Relaxed structures: HfW2O8

Biaxial strain was applied to HfW2O8 in the (0001) plane. Positive strain is tensile. Indices refer to the conventional cell of the ordered crystal (P-3m1). The atoms and the rest of the lattice relaxed, so that the only stress is the imposed one.

HfW2O8 (P-3m1), -2% biaxial strain in the (0001) plane, relaxed in rev-vdW-DF2 (VASP):
{"group": "C2/m", "cell": {"a": 10.031, "b": 5.791, "c": 6.198, "beta": 90.15}, "sites": [["Hf", "2a", 0, 0, 0], ["O", "4i", 0.1652, 0, 0.8061], ["O", "4i", 0.1682, 0.5, 0.5793], ["O", "8j", 0.0814, 0.2469, 0.1973], ["W", "4i", 0.1667, 0.5, 0.2972]]}

HfW2O8 (P-3m1), -1% biaxial strain in the (0001) plane, relaxed in rev-vdW-DF2 (VASP):
{"group": "C2/m", "cell": {"a": 10.133, "b": 5.85, "c": 6.06, "beta": 90.04}, "sites": [["Hf", "2a", 0, 0, 0], ["O", "4i", 0.1654, 0, 0.8039], ["O", "4i", 0.1672, 0.5, 0.585], ["O", "8j", 0.0823, 0.2477, 0.1973], ["W", "4i", 0.1666, 0.5, 0.2969]]}

HfW2O8 (P-3m1), +1% biaxial strain in the (0001) plane, relaxed in rev-vdW-DF2 (VASP):
{"group": "C2/m", "cell": {"a": 10.338, "b": 5.968, "c": 5.688, "beta": 90.01}, "sites": [["Hf", "2a", 0, 0, 0], ["O", "4i", 0.1662, 0, 0.202], ["O", "4i", 0.1666, 0.5, 0.3934], ["O", "8j", 0.0832, 0.2494, 0.7983], ["W", "4i", 0.1667, 0.5, 0.6998]]}

HfW2O8 (P-3m1), +2% biaxial strain in the (0001) plane, relaxed in rev-vdW-DF2 (VASP):
{"group": "P-3m1", "cell": {"a": 6.027, "c": 5.424}, "sites": [["Hf", "1a", 0, 0, 0], ["O", "2d", "1/3", "2/3", 0.3735], ["O", "6i", 0.1668, 0.3336, 0.7925], ["W", "2d", "1/3", "2/3", 0.6946]]}

HfW2O8 (P-3m1), +2% biaxial strain in the (0001) plane, other dimensions held, relaxed in rev-vdW-DF2 (VASP):
{"group": "C2/m", "cell": {"a": 10.44, "b": 6.027, "c": 5.892, "beta": 90.03}, "sites": [["Hf", "2a", 0, 0, 0], ["O", "4i", 0.1669, 0.5, 0.5823], ["O", "4i", 0.1673, 0, 0.8085], ["O", "8j", 0.0837, 0.251, 0.1918], ["W", "4i", 0.1667, 0.5, 0.2868]]}
